Relaxed surfaces of CsAuI3 (I4/mmm)

Miller indices refer to the conventional cell with roughly a = 8.3 Å, c = 12.1 Å. A slab's termination, or an adsorbate's site, needn't be the most stable one. Unless it was free, the lattice is the bulk crystal's, which may come from another functional.

A (112) slab (6 Au, 6 Cs and 18 I atoms), relaxed in r2SCAN+rVV10:
30
Lattice="8.349 0 0 0 11.6198 0 0 0 28.5811" pbc="T T F"
I 6.196 0 8.333
I 1.881 5.81 8.322
Au 4.141 0 10.029
I 4.084 2.667 10.045
Au 3.856 5.81 10.014
I 4.084 8.953 10.045
Cs 8.252 2.92 10.302
Cs 8.252 8.7 10.302
I 5.914 5.81 11.637
I 2.161 0 11.824
I 1.938 5.81 12.441
I 6.385 0 12.593
Au 0 0 14.291
Cs 4.174 2.941 14.291
I 0 3.149 14.291
Au 0 5.81 14.291
I 0 8.471 14.291
Cs 4.174 8.679 14.291
I 1.964 0 15.988
I 6.411 5.81 16.141
I 6.188 0 16.758
I 2.435 5.81 16.944
Cs 0.097 2.92 18.279
Cs 0.097 8.7 18.279
I 4.265 2.667 18.536
I 4.265 8.953 18.536
Au 4.208 0 18.552
Au 4.493 5.81 18.567
I 2.153 0 20.248
I 6.468 5.81 20.259

A (100) slab (6 Au, 6 Cs and 18 I atoms), relaxed in r2SCAN+rVV10:
30
Lattice="8.2165 0 0 0 11.9917 0 0 0 28.3934" pbc="T T F"
I 2.165 0 8.234
I 6.052 0 8.234
I 4.108 3.426 9.91
I 4.108 8.566 9.91
Au 4.108 0 10.064
Au 4.108 5.996 10.078
Cs 0 2.801 10.246
Cs 0 9.19 10.246
I 2.26 0 12.007
I 5.957 0 12.007
I 1.893 5.996 12.286
I 6.323 5.996 12.286
Au 0 0 14.197
I 0 2.61 14.197
Cs 4.108 3.073 14.197
Au 0 5.996 14.197
Cs 4.108 8.919 14.197
I 0 9.381 14.197
I 1.893 5.996 16.108
I 6.323 5.996 16.108
I 2.26 0 16.387
I 5.957 0 16.387
Cs 0 2.801 18.147
Cs 0 9.19 18.147
Au 4.108 0 18.329
Au 4.108 5.996 18.315
I 4.108 3.426 18.484
I 4.108 8.566 18.484
I 2.165 0 20.159
I 6.052 0 20.159

A (213) slab (8 Au, 8 Cs and 24 I atoms), relaxed in r2SCAN+rVV10 with the first 17 atoms held:
40
Lattice="8.349 0 0 4.043 17.9222 0 0 0 29.4951" pbc="T T F"
Au 8.612 9.358 12.667
I 6.743 3.259 13.19
Cs 4.437 12.183 13.343
I 8.612 12.397 13.395
I 2.689 3.16 13.6
Au 8.612 15.008 14.02
I 2.143 8.934 14.439
I 8.612 17.619 14.645
Cs 4.437 17.833 14.696
I 6.437 8.835 14.85
Au 4.569 2.736 15.372
I 6.743 14.559 15.895
Cs 8.743 5.561 16.048
I 4.569 5.775 16.1
I 11.038 14.461 16.306
Au 4.569 8.386 16.725
I 6.449 2.312 17.144
I 10.677 16.491 8.203
I 2.298 4.063 9.627
Au 4.145 16.078 9.982
Cs 4.41 0.622 10.743
I 8.588 1.072 10.744
I 6.71 9.778 10.94
Au 8.665 3.688 11.366
I 6.124 15.409 11.534
I 8.614 6.318 11.99
Cs 4.475 6.477 12.126
I 10.524 15.437 12.203
Cs 8.715 11.343 17.138
I 4.628 11.005 17.348
I 2.348 2.136 17.681
Au 4.567 14.114 18.107
Cs 8.69 16.832 18.5
I 2.68 7.92 18.593
I 4.494 17.1 18.911
Au 8.737 1.807 19.483
Cs 4.612 4.512 19.762
I 6.44 13.691 19.87
I 8.807 4.468 20.02
I 6.725 1.399 21.195

A (101) slab (8 Au, 8 Cs and 24 I atoms), relaxed in r2SCAN+rVV10 with the first 12 atoms held:
40
Lattice="8.349 0 0 -0.2629 14.3058 0 0 0 29.9361" pbc="T T F"
Au 4.306 7.004 13.274
Au 0 14.157 13.274
I 0.263 2.032 14.84
I 2.438 5.88 14.84
I 4.306 9.185 14.84
I 6.481 13.033 14.84
Cs 4.437 2.211 14.968
Cs 0.131 9.364 14.968
I 6.732 5.633 15.183
I 2.426 12.786 15.183
Au 0.263 4.57 16.663
Au 4.306 11.723 16.663
I 2.224 3.182 8.275
I 6.382 10.795 8.353
Cs 0.135 14.051 8.57
Au 4.148 2.266 9.734
Au -0.141 9.616 9.775
I 1.846 8.406 10.91
I 6.183 1.244 10.978
Cs 0.248 4.683 11.684
I 4.325 4.809 11.731
I 2.185 0.945 11.763
I 6.222 8.111 11.751
Cs 4.314 11.629 11.751
I 0.07 11.93 11.782
I 2.169 3.498 18.085
I 6.217 10.641 18.067
Cs 0.297 14.128 18.31
Cs 4.512 6.763 18.351
I 4.474 14.289 18.497
I 6.481 3.25 18.554
I 0.269 7.094 18.602
I 2.168 10.278 18.553
Au 4.611 2.131 20.096
Au 0.199 9.312 20.098
Cs 4.446 11.698 21.391
I 6.559 8.281 21.548
I 2.805 0.881 21.619
I 4.541 4.317 21.587
I 0.249 11.571 21.563

A (001) slab (6 Au, 6 Cs and 18 I atoms), relaxed in r2SCAN+rVV10:
30
Lattice="8.2165 0 0 0 8.2165 0 0 0 34.3675" pbc="T T F"
I 4.108 4.108 8.445
Cs 0 4.108 8.797
Au 4.108 4.108 11.071
Au 0 0 11.2
I 1.905 1.879 11.226
I 6.311 1.879 11.226
I 1.905 6.337 11.226
I 6.311 6.337 11.226
I 4.108 4.108 13.701
Cs 4.108 0 14.206
Cs 0 4.108 14.204
I 0 0 14.573
Au 0 0 17.184
I 2.214 2.213 17.184
I 6.003 2.213 17.184
Au 4.108 4.108 17.184
I 2.214 6.003 17.184
I 6.003 6.003 17.184
I 0 0 19.795
Cs 4.108 0 20.161
Cs 0 4.108 20.163
I 4.108 4.108 20.666
I 1.905 1.879 23.142
I 6.311 1.879 23.142
I 1.905 6.337 23.142
I 6.311 6.337 23.142
Au 0 0 23.167
Au 4.108 4.108 23.297
Cs 0 4.108 25.57
I 4.108 4.108 25.923

A (301) slab (8 Au, 8 Cs and 24 I atoms), relaxed in r2SCAN+rVV10 with the first 17 atoms held:
40
Lattice="8.2165 0 0 -4.1082 18.4507 0 0 0 28.159" pbc="T T F"
I 4.108 9.312 11.959
Cs 0 9.683 12.043
Au 4.108 12.605 12.711
Cs 0 15.528 13.378
I 1.898 6.268 13.53
I 6.318 6.268 13.53
I 4.108 15.898 13.463
Au 0 0 14.046
I 0 2.552 14.629
I -2.21 12.183 14.562
I 2.21 12.183 14.562
Cs 4.108 2.923 14.713
Au 0 5.845 15.381
Cs 4.108 8.768 16.048
I 0 9.138 16.133
I -1.898 17.959 16.2
I 1.898 17.959 16.2
I 2.169 1.022 8.189
I 6.047 1.022 8.189
Cs 4.108 16.51 9.694
Au 4.108 0.771 10
I 4.108 4.353 10.461
Cs 0 3.665 10.888
I -2.156 13.14 10.902
I 2.156 13.14 10.902
Au 4.108 6.8 11.309
I 2.257 0.444 11.906
I 5.96 0.444 11.906
Au 0 11.678 16.607
I 1.899 5.369 17.203
I 6.317 5.369 17.203
I 0 14.142 17.395
Cs 4.108 14.877 17.358
Au 0 17.588 18.068
Cs 0 2.071 18.617
I 4.108 2.565 19.074
Au 4.108 5.158 19.3
I 4.108 7.678 19.85
I -1.929 17.199 19.86
I 1.929 17.199 19.86

A (211) slab (6 Au, 6 Cs and 18 I atoms), relaxed in r2SCAN+rVV10 with the first 13 atoms held:
30
Lattice="8.349 0 0 -3.7802 13.7999 0 0 0 26.8533" pbc="T T F"
I 2.438 5.534 11.637
Cs 0.394 12.577 11.703
I -1.617 5.917 11.815
I 4.569 12.484 11.903
Au 0.263 7.569 12.582
I 4.306 2.654 13.26
I 2.143 9.222 13.349
Cs 0.131 2.562 13.46
I -1.912 9.605 13.526
Au 4.569 11.354 14.338
Cs 4.437 6.346 15.217
I 2.7 13.103 15.15
I -1.354 13.486 15.328
I 2.693 11.91 8.329
I 4.391 5.014 8.381
Cs 0.185 4.787 8.62
Au 4.481 13.629 9.048
I 1.898 1.421 9.542
I 0.254 8.723 9.998
I 6.17 1.998 10.078
Cs 4.391 8.805 10.185
Au 4.311 3.786 10.807
I 0.274 6.445 15.054
Au 4.335 1.359 15.957
I 6.168 3.022 16.739
I 4.459 10.144 16.741
Cs 0.244 10.151 16.733
I 2.061 3.729 17.082
Au 0.186 5.401 17.687
I -1.583 7.082 18.549

A (110) slab (6 Au, 6 Cs and 18 I atoms), relaxed in r2SCAN+rVV10:
30
Lattice="8.349 0 0 -0.2629 8.3448 0 0 0 33.8098" pbc="T T F"
I 4.043 4.172 8.353
Cs 4.174 0 8.735
I 6.526 1.855 11.049
Au 4.043 4.172 11.025
I 1.56 6.49 11.049
Au 0 0 11.077
I 2.15 2.203 11.111
I 5.936 6.142 11.111
I 4.043 4.172 13.687
Cs 4.174 0 13.997
Cs -0.131 4.172 13.974
I 0 0 14.242
Au 0 0 16.905
I 1.887 1.932 16.905
I 5.925 2.364 16.905
Au 4.043 4.172 16.905
I 2.161 5.98 16.905
I 6.199 6.413 16.905
I 0 0 19.568
Cs 4.174 0 19.813
Cs -0.131 4.172 19.835
I 4.043 4.172 20.122
Au 0 0 22.732
I 2.15 2.203 22.699
I 5.936 6.142 22.699
I 6.526 1.855 22.761
Au 4.043 4.172 22.785
I 1.56 6.49 22.761
Cs 4.174 0 25.075
I 4.043 4.172 25.456

A (103) slab (6 Au, 6 Cs and 18 I atoms), relaxed in r2SCAN+rVV10 with the first 12 atoms held:
30
Lattice="8.2165 0 0 -4.1082 13.7058 0 0 0 28.5509" pbc="T T F"
Au 4.108 1.552 12.341
I 0 6.391 12.899
Cs 4.108 6.557 13.24
I -1.898 13.55 13.172
I 1.898 13.55 13.172
Au 4.108 11.563 14.139
Cs 0 2.863 15.037
I -1.898 9.576 15.105
I 1.898 9.576 15.105
I 4.108 3.029 15.379
Au 0 7.869 15.936
I 4.108 12.709 16.493
I 0 4.242 8.186
Cs 0 0.712 10.107
Au 0 5.222 10.573
I 2.247 3.31 11.559
I 5.969 3.31 11.559
I 4.108 10.429 11.701
Cs 0 10.289 11.969
I 1.884 6.17 16.777
I 6.332 6.17 16.777
Cs 0 13.092 17.002
Au 4.108 4.173 17.749
Cs 4.108 9.095 18.52
I 1.848 2.071 18.758
I 6.368 2.071 18.758
Au 0 0.28 19.479
I 4.108 5.357 20.046
I -2.192 12.24 20.163
I 2.192 12.24 20.163

A (111) slab (8 Au, 8 Cs and 24 I atoms), relaxed in r2SCAN+rVV10 with the first 16 atoms held:
40
Lattice="11.6198 0 0 -5.8099 13.325 0 0 0 29.0553" pbc="T T F"
I 0 1.363 13.022
I -3.125 7.929 13.221
Au 0 7.929 13.221
I 3.125 7.929 13.221
Au 5.81 7.929 13.221
I 5.81 1.171 13.419
I 0 10.285 14.362
Cs 2.905 3.965 14.528
Cs 8.715 3.965 14.528
I 5.81 10.969 14.693
I 5.81 6.758 15.637
Au 0 0 15.835
I 3.125 0 15.835
Au 5.81 0 15.835
I 8.495 0 15.835
I 0 6.567 16.033
I 0 3.885 8.244
I 0 13.157 9.503
Cs 2.897 6.174 9.773
Cs 8.723 6.174 9.773
Au 5.81 2.227 10.523
I 2.661 2.368 10.597
I 8.958 2.368 10.597
Au 0 2.506 10.584
I 5.81 9.008 10.634
I 5.81 4.653 11.54
I 0 5.586 12.084
Cs -2.879 12.002 12.237
Cs 2.879 12.002 12.237
I 0 2.332 16.94
Cs -2.87 9.244 17.053
Cs 2.87 9.244 17.053
I 5.81 3.252 17.315
I 0 11.995 18.149
Au 5.81 5.668 18.303
I 2.663 5.508 18.396
I 8.957 5.508 18.396
Au 0 5.516 18.491
I 5.81 8.029 19.426
I 0 4.571 20.928

A (310) slab (8 Au, 8 Cs and 24 I atoms), relaxed in r2SCAN+rVV10 with the first 16 atoms held:
40
Lattice="11.9917 0 0 -5.9958 12.9914 0 0 0 28.9777" pbc="T T F"
I 0 1.398 12.993
I -2.618 7.795 13.19
Au 0 7.795 13.19
I 2.618 7.795 13.19
Au 5.996 7.795 13.19
I 5.996 1.201 13.387
I 5.996 10.196 14.39
Cs 2.998 3.897 14.489
Cs 8.994 3.897 14.489
I 0 10.59 14.587
I 5.996 6.594 15.591
Au 0 0 15.788
I 2.618 0 15.788
Au 5.996 0 15.788
I 9.374 0 15.788
I 0 6.397 15.985
I 0 3.946 8.245
I 0 0.164 9.455
Cs 3.046 6.039 9.815
Cs 8.946 6.039 9.815
I 3.432 2.321 10.337
I 8.559 2.321 10.337
Au 5.996 2.451 10.492
Au 0 2.594 10.592
I 5.996 8.938 10.658
I 0 4.944 11.914
I 5.996 5.298 12.113
Cs -3.183 11.788 12.17
Cs 3.183 11.788 12.17
I 5.996 2.44 16.903
I 0 2.873 17.132
Cs -2.731 9.049 17.05
Cs 2.731 9.049 17.05
Au 5.996 5.265 18.147
I 0 11.797 18.168
I 3.426 5.35 18.343
I 8.565 5.35 18.343
Au 0 5.232 18.394
I 0 7.645 19.551
I 0 4.029 20.721
